Relaxed surfaces of NaScTi7O16 (Pmm2)

Miller indices refer to the conventional cell with roughly a = 3.0 Å, b = 15.1 Å, c = 8.1 Å. A slab's termination, or an adsorbate's site, needn't be the most stable one. Unless it was free, the lattice is the bulk crystal's, which may come from another functional.

A (001) slab (4 Na, 64 O, 4 Sc and 28 Ti atoms), relaxed in r2SCAN with the first 46 atoms held:
100
Lattice="6.0267 0 0 0 14.991 0 0 0 30.8023" pbc="T T F"
O 0 1.977 11.64
O 3.013 1.977 11.64
O 0 13.014 11.64
O 3.013 13.014 11.64
Ti 0 7.495 12.061
Ti 3.013 7.495 12.061
Ti 0 3.824 12.153
Ti 3.013 3.824 12.153
Ti 0 11.167 12.153
Ti 3.013 11.167 12.153
Sc 0 0 12.421
Sc 3.013 0 12.421
O 1.507 7.495 13.078
O 4.52 7.495 13.078
O 1.507 3.873 13.172
O 4.52 3.873 13.172
O 1.507 11.118 13.172
O 4.52 11.118 13.172
O 1.507 0 13.673
O 4.52 0 13.673
Na 0 0 15.401
Na 3.013 0 15.401
O 0 5.587 16.8
O 3.013 5.587 16.8
O 0 9.404 16.8
O 3.013 9.404 16.8
O 0 1.689 17.001
O 3.013 1.689 17.001
O 0 13.302 17.001
O 3.013 13.302 17.001
Ti 1.507 5.617 17.819
Ti 4.52 5.617 17.819
Ti 1.507 9.374 17.819
Ti 4.52 9.374 17.819
Ti 1.507 1.846 18.087
Ti 4.52 1.846 18.087
Ti 1.507 13.145 18.087
Ti 4.52 13.145 18.087
O 1.507 7.495 18.386
O 4.52 7.495 18.386
O 1.507 3.758 18.47
O 4.52 3.758 18.47
O 1.507 11.233 18.47
O 4.52 11.233 18.47
O 1.507 0 18.699
O 4.52 0 18.699
Na 0 0 7.647
O 0 5.585 8.846
O 3.013 5.586 8.847
O 0 9.406 8.846
O 3.013 9.405 8.847
O 0 1.726 9.034
O 0 13.265 9.034
O 3.013 1.756 9.053
O 3.013 13.235 9.053
Ti 1.507 5.616 9.875
Ti 4.52 5.616 9.875
Ti 1.507 9.375 9.875
Ti 4.52 9.375 9.875
Ti 1.519 1.849 10.13
Ti 4.508 1.849 10.13
Ti 1.519 13.142 10.13
Ti 4.508 13.142 10.13
O 1.507 7.495 10.43
O 4.519 7.495 10.43
O 1.505 3.766 10.522
O 4.521 3.766 10.522
O 1.505 11.225 10.522
O 4.521 11.225 10.522
O 1.507 0 10.727
O 4.519 0 10.727
O 0 5.654 11.455
O 3.013 5.653 11.456
O 0 9.337 11.455
O 3.013 9.338 11.456
O 0 5.652 19.407
O 3.013 5.653 19.406
O 0 9.339 19.407
O 3.013 9.338 19.406
O 0 1.978 19.602
O 3.013 1.99 19.582
O 0 13.013 19.602
O 3.013 13.001 19.582
Ti 0 7.495 20.005
Ti 3.013 7.495 20.007
Ti 0 3.813 20.102
Ti 3.013 3.823 20.098
Ti 0 11.178 20.102
Ti 3.013 11.168 20.098
Sc 3.013 0 20.34
Sc 0 0 20.492
O 1.507 7.495 21.029
O 4.52 7.495 21.029
O 1.509 3.884 21.127
O 4.518 3.884 21.127
O 1.509 11.107 21.127
O 4.518 11.107 21.127
O 1.557 0 21.619
O 4.469 0 21.619
Na 3.013 0 23.264

A (001) slab (2 Na, 32 O, 2 Sc and 14 Ti atoms), relaxed in r2SCAN with the first 17 atoms held:
50
Lattice="3.0133 0 0 0 14.991 0 0 0 29.4032" pbc="T T F"
O 1.507 7.495 11.679
O 1.507 3.873 11.773
O 1.507 11.118 11.773
O 1.507 0 12.274
Na 0 0 14.002
O 0 5.587 15.401
O 0 9.404 15.401
O 0 1.689 15.602
O 0 13.302 15.602
Ti 1.507 5.617 16.42
Ti 1.507 9.374 16.42
Ti 1.507 1.846 16.688
Ti 1.507 13.145 16.688
O 1.507 7.495 16.987
O 1.507 3.758 17.07
O 1.507 11.233 17.07
O 1.507 0 17.3
O 0 5.59 7.449
O 0 9.401 7.449
O 0 1.793 7.648
O 0 13.198 7.648
Ti 1.507 5.609 8.466
Ti 1.507 9.382 8.466
Ti 1.507 1.842 8.668
Ti 1.507 13.149 8.668
O 1.507 7.495 9.04
O 1.507 3.769 9.134
O 1.507 11.222 9.134
O 1.507 0 9.337
O 0 5.653 10.06
O 0 9.338 10.06
O 0 1.973 10.25
O 0 13.018 10.25
Ti 0 7.495 10.646
Ti 0 3.805 10.735
Ti 0 11.186 10.735
Sc 0 0 10.971
O 0 5.647 18.027
O 0 9.344 18.027
O 0 1.97 18.207
O 0 13.021 18.207
Ti 0 7.495 18.604
Ti 0 3.826 18.694
Ti 0 11.165 18.694
Sc 0 0 18.923
O 1.507 7.495 19.632
O 1.507 3.859 19.73
O 1.507 11.132 19.73
O 1.507 0 20.234
Na 0 0 21.841

A (012) slab (3 Na, 48 O, 3 Sc and 21 Ti atoms), relaxed in r2SCAN with the first 38 atoms held:
75
Lattice="3.0133 0 0 0 31.0183 0 0 0 28.9868" pbc="T T F"
O 0 4.485 11.739
Ti 0 6.423 11.849
O 1.507 10.209 11.994
O 0 23.973 12.097
Ti 1.507 27.918 12.382
O 1.507 29.859 12.501
O 1.507 6.683 12.832
O 0 0.98 12.856
Ti 0 2.897 12.878
O 0 20.283 13.076
Ti 1.507 24.204 13.09
Na 0 14.524 13.156
O 1.507 26.168 13.242
O 1.507 3.206 13.851
O 0 28.177 13.869
Ti 1.507 20.573 14.053
O 1.507 22.534 14.119
Sc 0 30.288 14.118
O 0 16.567 14.269
O 0 24.58 14.636
Ti 0 26.524 14.839
O 0 13.301 15.135
O 1.507 18.943 15.158
Ti 1.507 16.996 15.279
O 1.507 30.609 15.328
O 0 21.013 15.582
Ti 0 22.951 15.692
O 1.507 26.738 15.837
O 0 9.483 15.94
Ti 1.507 13.428 16.225
O 1.507 15.369 16.344
O 0 17.508 16.699
Ti 0 19.425 16.721
O 1.507 23.212 16.674
O 0 5.792 16.919
Ti 1.507 9.714 16.933
Na 0 0.034 16.999
O 1.507 11.678 17.085
O 0 11.33 7.544
O 0 7.474 8.269
Ti 1.507 11.547 8.543
O 1.507 13.419 8.851
O 0 3.766 9.233
Ti 1.507 7.732 9.253
O 1.507 9.671 9.433
O 0 11.695 10.14
Ti 1.507 4.058 10.208
O 1.507 6.017 10.291
Sc 0 13.699 10.251
O 0 0.143 10.401
O 0 8.05 10.813
Ti 0 9.998 10.98
O 1.507 2.439 11.336
Ti 1.507 0.471 11.372
O 0 27.653 11.383
O 1.507 14.246 11.516
O 0 13.691 17.752
O 1.507 19.58 17.841
Ti 1.507 6.092 17.87
Sc 0 15.771 17.948
O 1.507 8.018 17.968
O 0 10.066 18.494
O 0 1.709 18.564
Ti 0 12.008 18.683
O 1.507 4.368 18.969
O 1.507 16.495 19.003
Ti 1.507 2.579 19.342
O 0 6.466 19.42
Na 0 18.181 19.388
Ti 0 8.419 19.53
O 1.507 12.218 19.685
O 1.507 8.669 20.519
O 0 3.001 20.649
Ti 0 4.908 20.617
O 1.507 5.274 21.552

A (011) slab (2 Na, 32 O, 2 Sc and 14 Ti atoms), relaxed in r2SCAN with the first 23 atoms held:
50
Lattice="3.0133 0 0 0 16.9691 0 0 0 29.9839" pbc="T T F"
Ti 1.507 2.432 11.773
O 1.507 8.84 12.115
Na 0 13.305 12.269
Ti 0 5.119 12.831
O 0 15.547 12.891
O 1.507 1.094 13.219
O 0 3.206 13.163
O 1.507 5.595 13.729
Ti 1.507 16.194 13.777
O 0 12.563 14.474
Ti 0 1.918 14.632
O 0 0.045 15.044
O 1.507 14.851 15.183
O 1.507 2.439 15.51
Ti 1.507 12.933 15.507
O 0 9.025 16.123
O 1.507 11.423 16.741
Sc 0 15.635 16.661
O 0 13.522 16.897
Ti 1.507 9.476 17.037
O 1.507 16.221 17.767
O 0 5.653 17.912
Ti 0 12.131 18.215
O 0 8.884 7.515
O 1.507 11.218 8.303
Ti 1.507 9.357 8.421
O 0 5.3 9.115
Sc 0 11.832 9.62
O 1.507 7.698 9.751
Ti 1.507 5.813 9.996
O 0 9.833 9.96
O 1.507 12.609 10.719
O 0 1.864 10.923
Ti 0 8.411 11.172
O 1.507 4.314 11.414
O 0 6.435 11.464
O 1.507 8.059 18.435
O 0 10.166 18.482
Ti 1.507 6.186 18.771
Na 0 0.517 18.875
O 1.507 12.537 19.157
Ti 0 8.838 19.862
O 0 6.892 20.198
O 1.507 4.772 20.251
O 0 2.157 20.365
O 1.507 9.284 20.777
Ti 1.507 3.134 21.023
Ti 0 5.682 21.727
O 0 3.818 22.194
O 1.507 6.245 22.555
